Relaxed surfaces of Nd2Mn3Cu9As7 (P-6)

Miller indices refer to the conventional cell with roughly a = 9.9 Å, c = 4.0 Å. A slab's termination, or an adsorbate's site, needn't be the most stable one. Unless it was free, the lattice is the bulk crystal's, which may come from another functional.

A (10-10) slab (14 As, 18 Cu, 6 Mn and 4 Nd atoms, net moment 9.7 μB), relaxed in r2SCAN with the first 19 atoms held:
42
Lattice="3.9725 0 0 0 9.8818 0 0 0 31.2971" pbc="T T F"
Mn 0 9.777 12.005
Cu 1.986 1.992 12.503
As 0 3.497 12.877
Cu 1.986 7.674 12.855
Cu 0 5.928 13.502
As 1.986 9.873 13.899
Cu 1.986 3.926 14.312
Mn 0 1.663 14.715
As 1.986 6.346 14.937
Mn 0 8.288 14.968
Cu 1.986 0.2 16.329
As 1.986 2.661 16.428
Nd 0 4.928 16.748
Cu 1.986 7.544 17.102
Cu 0 1.633 17.506
As 0 9.004 17.456
Cu 1.986 3.319 18.843
As 1.986 5.789 18.874
Cu 0 7.24 19.228
As 1.986 7.588 7.763
Cu 1.986 5.22 8.063
Nd 0 9.699 8.382
As 0 3.999 8.712
Cu 1.986 2.685 8.849
Cu 0 6.613 8.893
Cu 1.986 8.163 10.204
As 1.986 0.811 10.318
Cu 0 2.386 10.66
Nd 1.986 4.964 11.065
As 0 7.249 11.369
Nd 1.986 0.013 19.586
As 0 2.306 19.931
Mn 0 4.808 20.511
Cu 1.986 6.883 21.088
Cu 1.986 2.67 21.476
As 0 8.421 21.471
Cu 0 0.977 22.083
Cu 1.986 9.249 22.592
As 1.986 4.878 22.652
Mn 0 6.38 22.895
Mn 0 3.195 23.397
As 1.986 1.437 23.684

A (10-10) slab (14 As, 18 Cu, 6 Mn and 4 Nd atoms, net moment 9.8 μB), relaxed in r2SCAN with the first 18 atoms held:
42
Lattice="3.9725 0 0 0 9.8818 0 0 0 31.3211" pbc="T T F"
Mn 0 6.614 12.201
As 1.986 1.415 12.423
Mn 0 3.357 12.454
Cu 1.986 5.151 13.815
As 1.986 7.612 13.914
Nd 0 9.879 14.234
Cu 1.986 2.613 14.588
As 0 4.073 14.941
Cu 0 6.584 14.992
Cu 1.986 8.27 16.329
As 1.986 0.858 16.36
Cu 0 2.309 16.714
Nd 1.986 4.94 17.098
As 0 7.248 17.414
Mn 0 9.777 18.06
Cu 1.986 1.992 18.557
As 0 3.497 18.931
Cu 1.986 7.674 18.91
As 1.986 6.082 7.683
Cu 1.986 3.678 8.103
Cu 0 7.231 8.399
As 0 2.279 8.576
Nd 1.986 9.837 8.649
Mn 0 4.868 9.404
Cu 1.986 6.889 10.042
Cu 1.986 2.717 10.361
As 0 8.541 10.43
Cu 0 1.14 10.871
As 1.986 4.918 11.398
Cu 1.986 8.866 11.812
Cu 0 5.961 19.53
As 1.986 9.865 19.939
Cu 1.986 3.673 20.509
Mn 0 1.614 20.708
As 1.986 6.219 20.921
Mn 0 8.36 21.077
Cu 1.986 0.161 22.371
Nd 0 4.855 22.584
As 1.986 2.638 22.789
Cu 1.986 7.638 22.848
Cu 0 1.352 23.258
As 0 8.79 23.633

A (11-21) slab (28 As, 36 Cu, 12 Mn and 8 Nd atoms, net moment 19.3 μB), relaxed in r2SCAN with the first 32 atoms held:
84
Lattice="10.6504 0 0 -3.112 10.1998 0 0 0 27.9931" pbc="T T F"
As -0.668 6.998 11.844
Mn 4.513 3.048 11.915
As -0.572 2.809 11.954
Cu 4.949 5.973 12.366
As 6.806 4.395 12.496
Nd 2.214 7.795 12.498
As 6.871 0.232 12.605
Cu 0.556 4.93 12.593
Mn 7.636 6.966 12.987
Cu 5.396 8.586 13.013
Cu -0.875 9.115 13.124
Cu 4.542 0.697 13.419
Cu 8.966 1.233 13.504
Cu 6.612 2.396 13.88
As 7.483 9.589 13.915
Nd 1.485 2.001 14.04
Cu 3.155 4.845 13.953
Mn 9.017 4.176 14.128
Cu -0.323 6.827 14.337
As 4.293 6.963 14.589
As 4.329 2.811 14.705
As 0.813 8.997 14.941
Mn 5.995 5.048 15.011
As 0.909 4.809 15.051
Cu 6.431 7.973 15.462
As 8.288 6.394 15.593
Nd 3.696 9.795 15.594
As 8.353 2.231 15.701
Cu 2.038 6.929 15.689
Cu 9.99 0.385 16.11
Mn -1.533 8.966 16.084
Cu 3.718 0.915 16.221
Cu 0.389 0.942 8.226
As 1.398 3.109 8.25
Mn 6.25 0.422 8.397
As -1.485 9.077 8.452
Cu 7.455 2.948 8.619
As 8.537 5.039 8.629
As 8.671 0.822 8.75
Mn 2.936 1.092 9.027
As 5.236 2.52 9.34
As 2.278 8.463 9.347
Cu -0.798 2.993 9.434
Cu 3.331 3.906 9.417
Nd 0.648 5.853 9.358
Cu 8.337 7.201 9.834
Mn 6.262 5.012 9.923
Cu 3.839 6.73 10.126
Cu 0.023 8.921 10.36
Cu 4.451 9.375 10.363
As 6.031 7.531 10.717
Cu 5.127 0.414 10.819
Cu 1.519 2.794 10.758
Nd 7.55 10.109 10.875
Mn 7.649 2.1 11.035
Cu 8.824 4.83 11.124
As 2.778 4.98 11.48
As 2.842 0.846 11.681
Cu 5.962 2.557 16.529
Cu -0.177 3.402 16.827
As 1.395 1.431 16.946
Nd 2.961 4.004 17.03
Cu 8.225 4.41 17.011
Cu 4.604 6.832 17.017
Mn -0.157 6.186 17.192
Cu 1.026 8.795 17.429
As 5.866 4.761 17.733
As 5.782 8.941 17.922
Mn 7.544 7.131 18.021
As 5.379 0.732 18.217
As 2.329 6.789 18.24
Nd 8.237 1.564 18.547
Cu 3.458 8.858 18.455
Cu -2.773 10.059 18.456
As -0.982 8.477 18.79
Mn 2.906 0.834 19.039
Cu 4.937 2.914 19.047
Cu 0.835 2.415 19.089
As -0.994 3.983 19.319
Cu 1.21 4.946 19.323
Cu 7.464 4.942 19.428
Cu -1.123 6.294 19.585
Nd 4.4 5.771 19.97
As 2.869 3.296 20.214

A (11-20) slab (21 As, 27 Cu, 9 Mn and 6 Nd atoms, net moment 14.2 μB), relaxed in r2SCAN with the first 27 atoms held:
63
Lattice="3.9725 0 0 0 17.1301 0 0 0 30.5507" pbc="T T F"
As 1.986 10.689 12.046
Cu 1.986 16.694 12.703
Nd 1.986 2.846 12.914
Nd 0 8.555 12.904
As 1.986 14.262 12.912
Mn 0 12.355 13.044
As 0 0.68 13.78
Cu 1.986 6.114 13.914
As 0 4.687 14.342
Cu 1.986 10.644 14.52
Mn 0 15.302 14.455
Cu 1.986 13.227 15.12
Cu 1.986 0.333 15.237
As 1.986 8.238 15.176
Cu 0 2.472 15.537
As 0 11.731 15.556
Cu 1.986 4.307 15.85
Mn 0 6.553 16.167
Cu 0 9.316 16.208
As 1.986 15.309 16.437
Cu 0 13.88 16.856
As 1.986 2.116 16.989
Cu 1.986 8.12 17.646
Nd 0 17.112 17.848
As 1.986 5.688 17.855
Nd 1.986 11.402 17.857
Mn 0 3.782 17.987
As 1.986 5.597 7.78
Cu 1.986 7.934 8.132
Mn 0 4.148 8.259
Nd 1.986 11.345 8.295
As 0 9.208 8.572
As 0 13.296 9.192
Cu 1.986 14.604 9.357
Mn 0 6.676 9.483
Cu 1.986 2.019 9.895
Cu 1.986 4.71 10.124
As 1.986 16.828 10.122
Cu 1.986 8.956 10.359
As 0 3.159 10.582
Cu 0 10.98 10.571
Cu 1.986 12.814 10.991
Mn 0 15.206 11.167
Cu 0 0.697 11.265
As 1.986 6.768 11.487
Cu 0 5.302 11.895
As 0 9.265 18.727
Cu 1.986 14.743 18.868
Mn 0 6.765 19.244
As 0 13.253 19.274
Cu 1.986 2.131 19.484
Cu 1.986 4.634 20.041
Cu 1.986 8.915 20.158
As 1.986 16.75 20.35
Cu 0 11.084 20.509
As 0 3.231 20.611
Cu 0 0.901 20.704
Cu 1.986 12.871 20.673
Mn 0 15.199 20.838
Cu 0 5.47 21.431
As 1.986 6.738 21.568
As 1.986 10.859 21.947
Nd 0 8.715 22.35

A (21-30) slab (28 As, 36 Cu, 12 Mn and 8 Nd atoms, net moment 18.5 μB), relaxed in r2SCAN with the first 32 atoms held:
84
Lattice="3.9725 0 0 0 26.158 0 0 0 27.9873" pbc="T T F"
As 1.986 1.931 11.9
As 0 20.439 11.912
As 1.986 5.603 12.074
As 0 13.292 12.052
As 1.986 24.119 12.101
As 1.986 16.937 12.2
As 0 9.251 12.257
Mn 0 3.756 12.565
Cu 0 22.795 12.783
Cu 0 18.191 13.009
Nd 0 -0.002 13.146
Mn 0 6.916 13.393
Mn 0 15.47 13.491
Cu 0 11.343 13.644
Cu 1.986 13.205 13.604
Cu 1.986 9.186 13.753
Nd 1.986 20.551 14.234
Cu 1.986 2.354 14.337
Cu 1.986 5.005 14.438
Cu 1.986 17.288 14.647
Cu 1.986 23.949 14.598
As 0 3.617 15.15
As 1.986 11.268 15.137
As 1.986 7.298 15.338
As 1.986 14.94 15.312
As 0 22.629 15.289
As 1.986 0.115 15.437
As 0 18.588 15.494
Mn 0 13.092 15.802
Cu 0 5.973 16.02
Cu 0 1.37 16.246
Nd 0 9.335 16.383
Nd 1.986 1.826 8.129
Cu 1.986 9.901 8.26
Cu 1.986 12.491 8.272
Cu 1.986 5.286 8.533
As 0 3.949 8.628
As 0 11.178 8.556
As 1.986 18.891 8.676
As 1.986 22.21 8.688
Cu 1.986 24.583 8.66
As 1.986 7.627 8.836
As 1.986 14.786 8.812
As 0 25.934 8.83
Mn 0 20.517 9.142
Cu 0 13.575 9.542
Cu 0 8.899 9.722
Nd 0 16.925 9.764
Mn 0 23.411 10.062
Mn 0 6.262 10.163
Cu 0 1.938 10.404
Cu 1.986 3.82 10.461
Cu 1.986 26.061 10.599
Nd 1.986 11.252 11.031
Cu 1.986 19.167 11.095
Cu 1.986 21.799 11.142
Cu 1.986 7.954 11.324
Cu 1.986 14.628 11.271
Mn 0 16.214 16.482
Mn 0 24.829 16.653
Cu 0 20.679 16.827
Cu 1.986 22.582 16.833
Cu 1.986 18.378 16.967
Nd 1.986 3.731 17.412
Cu 1.986 11.726 17.575
Cu 1.986 14.278 17.645
Cu 1.986 7.189 17.838
Cu 1.986 0.483 17.88
As 0 13.011 18.479
As 1.986 20.68 18.494
As 0 5.864 18.566
As 1.986 24.233 18.723
As 0 1.756 18.842
As 1.986 16.575 18.818
Mn 0 22.494 18.777
As 1.986 9.459 18.906
Cu 0 15.335 18.892
Cu 0 10.765 19.041
Nd 0 18.615 19.179
Mn 0 25.54 19.405
Mn 0 8.075 19.645
Cu 1.986 5.25 19.936
Cu 1.986 2.618 20.102
Cu 0 3.916 20.066

A (20-21) slab (28 As, 36 Cu, 12 Mn and 8 Nd atoms, net moment 19.6 μB), relaxed in r2SCAN with the first 33 atoms held:
84
Lattice="9.8818 0 0 4.9308 11.6855 0 0 0 27.3862" pbc="T T F"
As 4.94 3.441 11.623
Mn 5.036 6.181 11.791
Cu 10.887 3.139 11.903
Nd 0.003 0.002 12.103
As 4.072 8.778 12.092
Cu 6.543 8.801 12.071
As 8.466 2.68 12.328
As 11.315 5.542 12.384
Nd 9.873 8.237 12.594
Cu 8.229 11.132 12.619
As 10.74 11.169 12.584
Cu 8.885 5.083 12.809
As 2.27 1.587 13.342
Cu 4.731 1.66 13.275
Mn 3.267 4.194 13.634
Cu 12.82 7.167 13.586
Cu 7.268 1.093 13.8
Mn 6.525 4.008 13.806
Cu 7.139 6.908 13.825
Cu 12.504 9.869 13.789
As 7.564 9.356 14.265
As 4.94 6.142 14.536
Mn 5.036 8.882 14.705
Cu 10.887 5.84 14.816
Nd 9.885 2.703 15.016
Cu 6.543 11.502 14.984
As 13.954 11.479 15.005
As 8.466 5.381 15.242
As 11.315 8.243 15.297
Cu 3.298 2.147 15.532
As 5.809 2.184 15.497
Nd 9.873 10.937 15.507
Cu 8.885 7.784 15.722
Cu 2.999 1.934 8.205
As 7.662 4.027 8.317
Cu 2.796 4.412 8.345
Cu 7.065 1.72 8.367
Mn 11.401 10.579 8.352
As 4.906 0.795 8.573
As 4.087 6.203 8.876
Mn 5.177 3.526 8.953
As 13.51 11.636 9.202
Cu 1.019 0.582 9.274
Cu 6.397 5.85 9.337
As 1.306 2.952 9.363
As 10.752 8.436 9.444
Nd 4.924 8.959 9.366
Nd 9.788 5.575 9.699
Cu 8.882 2.393 9.883
Cu 8.393 8.52 9.964
As 7.211 10.546 10.355
Cu 9.664 10.74 10.389
Mn 3.265 1.512 10.768
Cu 2.965 4.539 10.792
Cu 12.506 7.149 10.765
Mn 6.52 1.286 10.896
Cu 7.181 4.075 10.863
Cu 12.2 10.057 10.853
As 7.54 6.676 11.294
As 2.334 4.287 16.216
Cu 4.884 4.422 16.265
Cu 12.78 9.914 16.502
Mn 6.498 6.715 16.635
Mn 3.224 7.009 16.557
Cu 7.206 9.593 16.734
Cu 7.58 0.907 16.752
Cu 7.316 3.801 16.889
As 2.678 0.371 17.361
As 5.013 8.926 17.441
Mn 5.049 11.67 17.468
Cu 1.553 2.466 17.586
Cu 10.903 8.436 17.765
Nd 9.953 5.381 17.895
As 9.072 2.423 18.054
Cu 3.352 4.94 18.242
As 8.541 8.083 18.201
Nd 5.054 1.889 18.275
Cu 9.142 10.367 18.278
As 11.447 11.014 18.418
As 5.735 4.704 18.742
Cu 4.665 6.939 18.751
Cu 7.104 6.517 19.058
Mn 13.015 9.171 19.085
As 12.137 6.846 19.281

A (10-11) slab (21 As, 27 Cu, 9 Mn and 6 Nd atoms, net moment 12.2 μB), relaxed in r2SCAN with the first 26 atoms held:
63
Lattice="9.8818 0 0 4.9308 9.445 0 0 0 26.2258" pbc="T T F"
Cu 6.543 8.382 11.192
As 13.954 8.354 11.205
Mn 3.267 3.518 11.258
Mn 6.525 3.288 11.364
Nd 9.873 7.684 11.515
Nd 9.885 1.673 12.113
Cu 12.82 6.36 12.129
Cu 7.139 6.041 12.277
Cu 3.298 0.985 12.432
As 5.809 1.031 12.41
As 4.94 5.093 12.717
Cu 10.887 4.719 12.89
As 8.466 4.151 13.153
Cu 12.504 8.868 13.156
As 7.564 8.233 13.45
Cu 4.731 2.889 13.738
Mn 5.036 7.647 13.722
As 2.27 2.799 13.78
Cu 7.268 2.188 14.064
As 11.315 6.856 14.088
Cu 8.885 6.289 14.352
Cu 1.612 0.608 14.796
As 9.023 0.58 14.809
Mn 3.267 5.188 14.862
Mn 6.525 4.959 14.968
Nd 9.873 9.355 15.119
As 8.997 3.105 7.924
Nd 9.955 5.999 8.126
Mn 6.82 1.904 8.521
As 10.893 8.944 8.563
Nd 9.666 0.22 8.666
Cu 3.184 5.06 8.829
Cu 7.249 4.413 8.974
As 4.99 3.576 9.117
Cu 8.52 8.825 9.08
Cu 10.831 3.099 9.421
Cu 12.507 7.329 9.483
As 7.539 6.694 9.6
As 2.237 1.143 10.045
Cu 4.743 1.331 10.172
Mn 5.091 6.066 10.224
Cu 7.278 0.49 10.545
As 11.325 5.209 10.488
Cu 8.913 4.712 10.825
Nd 9.925 3.362 15.741
Cu 12.758 8.04 15.717
Cu 7.133 7.704 15.88
Cu 3.265 2.525 16.1
As 5.756 2.667 16.053
As 4.976 6.809 16.323
Cu 10.827 6.293 16.545
Cu 7.482 1.038 16.799
As 8.428 5.77 16.783
Cu 4.627 4.537 16.984
As 2.639 0.366 17.145
Mn 5 9.402 17.165
Cu 7.535 3.595 17.363
As 12.163 4.383 17.518
Cu 9.073 7.941 17.523
As 11.382 8.508 17.789
Cu 1.405 2.201 17.996
Mn 13.025 6.668 18.038
As 8.988 1.994 18.452

A (12-30) slab (28 As, 36 Cu, 12 Mn and 8 Nd atoms, net moment 19.4 μB), relaxed in r2SCAN with the first 30 atoms held:
84
Lattice="3.9725 0 0 0 26.1747 0 0 0 28.3433" pbc="T T F"
Cu 1.986 18.567 12.121
Cu 1.986 12.093 12.231
Nd 1.986 1.86 12.307
As 1.986 16.08 12.311
As 0 25.744 12.748
As 1.986 9.726 12.936
Mn 0 23.154 12.937
Mn 0 14.239 12.966
Cu 1.986 20.991 13.198
As 0 19.439 13.344
Nd 0 7.469 13.375
Cu 0 16.945 13.529
Cu 1.986 4.881 13.905
As 0 3.398 14.057
Cu 1.986 25.128 14.113
Mn 0 11.174 14.23
As 1.986 13.071 14.46
Cu 1.986 15.499 14.715
Cu 0 0.997 14.812
As 1.986 22.787 14.885
Cu 0 21.304 15.026
Cu 1.986 9.214 15.356
Cu 1.986 2.741 15.466
As 1.986 6.727 15.546
Nd 1.986 18.682 15.542
As 0 16.391 15.983
As 1.986 0.373 16.171
Mn 0 4.886 16.201
Mn 0 13.801 16.172
Cu 1.986 11.638 16.433
As 1.986 5.61 7.821
Mn 0 4.112 8.021
As 1.986 14.818 8.312
Cu 1.986 7.873 8.54
Cu 0 19.946 8.782
As 1.986 25.18 8.886
Cu 0 13.837 8.976
As 0 9.077 9.161
Nd 1.986 11.365 9.167
Cu 1.986 1.321 9.313
Cu 1.986 21.334 9.288
As 1.986 18.916 9.538
Mn 0 23.483 9.604
Mn 0 6.396 9.663
Cu 1.986 4.212 9.917
As 0 2.544 9.996
Nd 0 16.728 9.987
Cu 0 26.111 10.208
Cu 1.986 14.254 10.721
Cu 1.986 8.375 10.929
As 0 12.596 10.977
Mn 0 20.686 11.112
As 1.986 22.513 11.309
Cu 0 10.116 11.446
Cu 1.986 24.929 11.395
As 1.986 5.979 11.641
Cu 0 4.434 11.702
Nd 0 24.323 16.535
As 0 10.007 16.629
Cu 0 7.545 16.946
Cu 1.986 21.766 17.181
Cu 1.986 15.955 17.415
As 0 20.179 17.406
Mn 0 1.732 17.542
As 1.986 3.764 17.644
Cu 1.986 6.211 17.843
As 1.986 13.541 17.981
Cu 0 11.862 18.197
Cu 0 17.636 18.199
Cu 1.986 19.292 18.537
Cu 1.986 26.149 18.624
Nd 1.986 9.285 19.018
As 1.986 23.57 18.984
Mn 0 21.995 19.134
Mn 0 4.23 19.234
As 0 6.885 19.483
Cu 0 24.863 19.529
Cu 1.986 2.326 19.554
As 1.986 17.164 19.607
Nd 0 14.864 19.66
Cu 1.986 12.222 19.942
As 0 1.015 20.024
Cu 1.986 5.633 20.147
As 0 11.135 20.555
